Relaxed structures from a DFT study of RuCl(CO)2 adsorbed on Al-terminated RuAl(100)

They can include metastable forms and reference structures, such as a clean host or a free molecule. Learned potentials proposed many of the starting structures, and made any amorphous part.

A slab (Al48C2ClO2Ru37), relaxed in rev-vdW-DF2 with the first 48 atoms held:
90
Lattice="10.7907 0 0 -4.1503 9.9606 0 0 0 25" pbc="T T F"
Al 0 0 6
Al 4.15 0.83 6
Al 8.3 1.66 6
Al 1.66 2.49 6
Al 5.81 3.32 6
Al -0.83 4.15 6
Al 3.32 4.98 6
Al 7.471 5.81 6
Al 0.83 6.64 6
Al 4.98 7.471 6
Al -1.66 8.3 6
Al 2.49 9.131 6
Ru 2.075 0.415 7.496
Ru 6.225 1.245 7.496
Ru -0.415 2.075 7.496
Ru 3.735 2.905 7.496
Ru 7.886 3.735 7.496
Ru 1.245 4.565 7.496
Ru 5.395 5.395 7.496
Ru -1.245 6.225 7.496
Ru 2.905 7.056 7.496
Ru 7.055 7.886 7.496
Ru 0.415 8.716 7.496
Ru 4.565 9.546 7.496
Al 0 0 8.993
Al 4.15 0.83 8.993
Al 8.3 1.66 8.993
Al 1.66 2.49 8.993
Al 5.81 3.32 8.993
Al -0.83 4.15 8.993
Al 3.32 4.98 8.993
Al 7.471 5.81 8.993
Al 0.83 6.64 8.993
Al 4.98 7.471 8.993
Al -1.66 8.3 8.993
Al 2.49 9.131 8.993
Ru 2.075 0.415 10.489
Ru 6.225 1.245 10.489
Ru -0.415 2.075 10.489
Ru 3.735 2.905 10.489
Ru 7.886 3.735 10.489
Ru 1.245 4.565 10.489
Ru 5.395 5.395 10.489
Ru -1.245 6.225 10.489
Ru 2.905 7.056 10.489
Ru 7.055 7.886 10.489
Ru 0.415 8.716 10.489
Ru 4.565 9.546 10.489
Al 4.15 0.843 11.975
Al 8.295 1.666 11.971
Al 1.658 2.49 11.973
Al 5.816 3.312 11.978
Al -0.829 4.157 11.978
Al 3.323 4.981 11.98
Al 7.479 5.817 11.985
Al 0.826 6.636 11.983
Al 4.986 7.462 11.984
Al -1.678 8.294 11.98
Al 2.487 9.128 11.987
Al -4.144 9.957 11.972
Ru 2.067 0.418 13.535
Ru -0.416 2.073 13.528
Ru 3.732 2.929 13.523
Ru 7.894 3.733 13.533
Ru 1.26 4.574 13.518
Ru 5.388 5.39 13.521
Ru 2.907 7.038 13.463
Ru 0.41 8.717 13.483
Ru 4.561 9.539 13.479
Ru 6.229 1.223 13.557
Ru -1.222 6.237 13.562
Ru 7.029 7.883 13.565
Al 4.146 0.834 14.789
Al 8.304 1.637 14.797
Al 1.667 2.511 14.796
Al 5.804 3.323 14.796
Al -0.806 4.158 14.799
Al 7.462 5.807 14.802
Al -1.652 8.306 14.807
Al 6.612 9.955 14.807
Al 0.879 6.662 14.925
Al 4.924 7.466 14.925
Al 2.49 9.106 14.939
Al 3.321 4.996 14.984
Ru 2.857 7.273 16.495
Cl 3.364 4.762 17.224
C 1.241 7.67 17.4
C 4.179 8.292 17.386
O 4.9 9.04 17.929
O 0.284 8.051 17.957

A slab (Al48C2ClO2Ru37), relaxed in rev-vdW-DF2 with the first 48 atoms held:
90
Lattice="10.7907 0 0 -4.1503 9.9606 0 0 0 25" pbc="T T F"
Al 0 0 6
Al 4.15 0.83 6
Al 8.3 1.66 6
Al 1.66 2.49 6
Al 5.81 3.32 6
Al -0.83 4.15 6
Al 3.32 4.98 6
Al 7.471 5.81 6
Al 0.83 6.64 6
Al 4.98 7.471 6
Al -1.66 8.3 6
Al 2.49 9.131 6
Ru 2.075 0.415 7.496
Ru 6.225 1.245 7.496
Ru -0.415 2.075 7.496
Ru 3.735 2.905 7.496
Ru 7.886 3.735 7.496
Ru 1.245 4.565 7.496
Ru 5.395 5.395 7.496
Ru -1.245 6.225 7.496
Ru 2.905 7.056 7.496
Ru 7.055 7.886 7.496
Ru 0.415 8.716 7.496
Ru 4.565 9.546 7.496
Al 0 0 8.993
Al 4.15 0.83 8.993
Al 8.3 1.66 8.993
Al 1.66 2.49 8.993
Al 5.81 3.32 8.993
Al -0.83 4.15 8.993
Al 3.32 4.98 8.993
Al 7.471 5.81 8.993
Al 0.83 6.64 8.993
Al 4.98 7.471 8.993
Al -1.66 8.3 8.993
Al 2.49 9.131 8.993
Ru 2.075 0.415 10.489
Ru 6.225 1.245 10.489
Ru -0.415 2.075 10.489
Ru 3.735 2.905 10.489
Ru 7.886 3.735 10.489
Ru 1.245 4.565 10.489
Ru 5.395 5.395 10.489
Ru -1.245 6.225 10.489
Ru 2.905 7.056 10.489
Ru 7.055 7.886 10.489
Ru 0.415 8.716 10.489
Ru 4.565 9.546 10.489
Al 0.018 0.006 11.98
Al 4.144 0.839 11.984
Al 8.305 1.664 11.983
Al 1.652 2.484 11.985
Al 5.807 3.319 11.98
Al -0.832 4.144 11.978
Al 3.314 4.989 11.977
Al 7.472 5.81 11.973
Al 0.835 6.635 11.971
Al 4.981 7.457 11.975
Al -1.667 8.305 11.972
Al 2.493 9.133 11.987
Ru 6.223 1.263 13.462
Ru 3.743 2.911 13.521
Ru 7.87 3.727 13.518
Ru 1.237 4.567 13.533
Ru 5.398 5.371 13.523
Ru -1.245 6.228 13.528
Ru 7.063 7.883 13.536
Ru 0.419 8.722 13.479
Ru 4.57 9.544 13.482
Ru 2.102 0.418 13.565
Ru -0.438 2.064 13.562
Ru 2.901 7.077 13.556
Al 1.668 2.493 14.802
Al -0.855 4.143 14.799
Al 3.326 4.978 14.796
Al 7.464 5.789 14.796
Al 0.826 6.663 14.797
Al 4.984 7.467 14.789
Al -1.632 8.306 14.808
Al 6.632 9.955 14.808
Al 4.207 0.834 14.924
Al 8.252 1.639 14.924
Al 2.489 9.155 14.938
Al 5.81 3.305 14.984
Ru 6.273 1.027 16.494
Cl 5.77 3.538 17.224
C 4.94 0.018 17.381
C 7.89 0.614 17.389
O 8.848 0.219 17.934
O 0.06 9.238 17.922

A slab (Al48C2ClO2Ru37), relaxed in rev-vdW-DF2 with the first 48 atoms held:
90
Lattice="10.7907 0 0 -4.1503 9.9606 0 0 0 25" pbc="T T F"
Al 0 0 6
Al 4.15 0.83 6
Al 8.3 1.66 6
Al 1.66 2.49 6
Al 5.81 3.32 6
Al -0.83 4.15 6
Al 3.32 4.98 6
Al 7.471 5.81 6
Al 0.83 6.64 6
Al 4.98 7.471 6
Al -1.66 8.3 6
Al 2.49 9.131 6
Ru 2.075 0.415 7.496
Ru 6.225 1.245 7.496
Ru -0.415 2.075 7.496
Ru 3.735 2.905 7.496
Ru 7.886 3.735 7.496
Ru 1.245 4.565 7.496
Ru 5.395 5.395 7.496
Ru -1.245 6.225 7.496
Ru 2.905 7.056 7.496
Ru 7.055 7.886 7.496
Ru 0.415 8.716 7.496
Ru 4.565 9.546 7.496
Al 0 0 8.993
Al 4.15 0.83 8.993
Al 8.3 1.66 8.993
Al 1.66 2.49 8.993
Al 5.81 3.32 8.993
Al -0.83 4.15 8.993
Al 3.32 4.98 8.993
Al 7.471 5.81 8.993
Al 0.83 6.64 8.993
Al 4.98 7.471 8.993
Al -1.66 8.3 8.993
Al 2.49 9.131 8.993
Ru 2.075 0.415 10.489
Ru 6.225 1.245 10.489
Ru -0.415 2.075 10.489
Ru 3.735 2.905 10.489
Ru 7.886 3.735 10.489
Ru 1.245 4.565 10.489
Ru 5.395 5.395 10.489
Ru -1.245 6.225 10.489
Ru 2.905 7.056 10.489
Ru 7.055 7.886 10.489
Ru 0.415 8.716 10.489
Ru 4.565 9.546 10.489
Al 10.784 0.005 11.972
Al 4.156 0.834 11.978
Al 8.302 1.641 11.98
Al 1.661 2.489 11.973
Al 5.808 3.315 11.983
Al -0.818 4.155 11.975
Al 3.32 4.984 11.98
Al 7.47 5.806 11.987
Al 0.82 6.643 11.978
Al 4.97 7.473 11.984
Al -1.653 8.298 11.971
Al 2.493 9.141 11.985
Ru 2.073 0.414 13.529
Ru -0.41 2.069 13.535
Ru 3.737 2.923 13.519
Ru 7.889 3.731 13.483
Ru 1.268 4.572 13.523
Ru 5.378 5.391 13.463
Ru 2.903 7.047 13.521
Ru 7.051 7.879 13.479
Ru 0.41 8.723 13.533
Ru 6.227 1.271 13.562
Ru -1.267 6.221 13.557
Ru 4.573 9.52 13.565
Al 4.148 0.856 14.8
Al 8.303 1.67 14.807
Al 1.677 2.504 14.796
Al -0.826 4.148 14.789
Al 0.835 6.636 14.796
Al -1.683 8.295 14.797
Al 2.49 9.122 14.802
Al 6.646 9.933 14.807
Al 5.811 3.374 14.926
Al 7.447 5.801 14.939
Al 4.998 7.418 14.925
Al 3.334 4.987 14.984
Ru 5.614 5.436 16.495
Cl 3.102 4.941 17.224
C 6.602 4.098 17.401
C 6.048 7.048 17.384
O 6.462 8.001 17.925
O 7.323 3.364 17.959

A slab (Al48C2ClO2Ru37), relaxed in rev-vdW-DF2 with the first 48 atoms held:
90
Lattice="10.7907 0 0 -4.1503 9.9606 0 0 0 25" pbc="T T F"
Al 0 0 6
Al 4.15 0.83 6
Al 8.3 1.66 6
Al 1.66 2.49 6
Al 5.81 3.32 6
Al -0.83 4.15 6
Al 3.32 4.98 6
Al 7.471 5.81 6
Al 0.83 6.64 6
Al 4.98 7.471 6
Al -1.66 8.3 6
Al 2.49 9.131 6
Ru 2.075 0.415 7.496
Ru 6.225 1.245 7.496
Ru -0.415 2.075 7.496
Ru 3.735 2.905 7.496
Ru 7.886 3.735 7.496
Ru 1.245 4.565 7.496
Ru 5.395 5.395 7.496
Ru -1.245 6.225 7.496
Ru 2.905 7.056 7.496
Ru 7.055 7.886 7.496
Ru 0.415 8.716 7.496
Ru 4.565 9.546 7.496
Al 0 0 8.993
Al 4.15 0.83 8.993
Al 8.3 1.66 8.993
Al 1.66 2.49 8.993
Al 5.81 3.32 8.993
Al -0.83 4.15 8.993
Al 3.32 4.98 8.993
Al 7.471 5.81 8.993
Al 0.83 6.64 8.993
Al 4.98 7.471 8.993
Al -1.66 8.3 8.993
Al 2.49 9.131 8.993
Ru 2.075 0.415 10.489
Ru 6.225 1.245 10.489
Ru -0.415 2.075 10.489
Ru 3.735 2.905 10.489
Ru 7.886 3.735 10.489
Ru 1.245 4.565 10.489
Ru 5.395 5.395 10.489
Ru -1.245 6.225 10.489
Ru 2.905 7.056 10.489
Ru 7.055 7.886 10.489
Ru 0.415 8.716 10.489
Ru 4.565 9.546 10.489
Al 4.147 0.829 11.98
Al 8.299 1.654 11.978
Al 1.654 2.498 11.978
Al 5.812 3.32 11.973
Al -0.825 4.145 11.971
Al 3.321 4.967 11.975
Al 7.464 5.814 11.973
Al 0.833 6.643 11.987
Al 4.999 7.477 11.98
Al -1.666 8.309 11.985
Al 2.495 9.135 11.983
Al 6.632 9.954 11.985
Ru 2.083 0.42 13.522
Ru 6.21 1.237 13.518
Ru -0.423 2.077 13.533
Ru 3.738 2.881 13.523
Ru 7.886 3.737 13.529
Ru 5.403 5.393 13.536
Ru -1.24 6.232 13.479
Ru 2.911 7.054 13.482
Ru 0.413 8.733 13.463
Ru 1.241 4.587 13.556
Ru 7.083 7.888 13.566
Ru 4.543 9.534 13.562
Al 0.008 0.003 14.802
Al 8.276 1.652 14.799
Al 1.666 2.488 14.796
Al 5.804 3.299 14.796
Al -0.834 4.173 14.797
Al 3.324 4.977 14.789
Al 7.499 5.816 14.808
Al 4.972 7.465 14.808
Al 0.831 6.665 14.938
Al -1.604 8.304 14.925
Al 2.441 9.109 14.924
Al 4.151 0.815 14.984
Ru 0.466 8.498 16.495
Cl 4.107 1.047 17.225
C -0.854 7.474 17.384
C 2.085 8.104 17.393
O -1.573 6.724 17.925
O 3.046 7.723 17.944
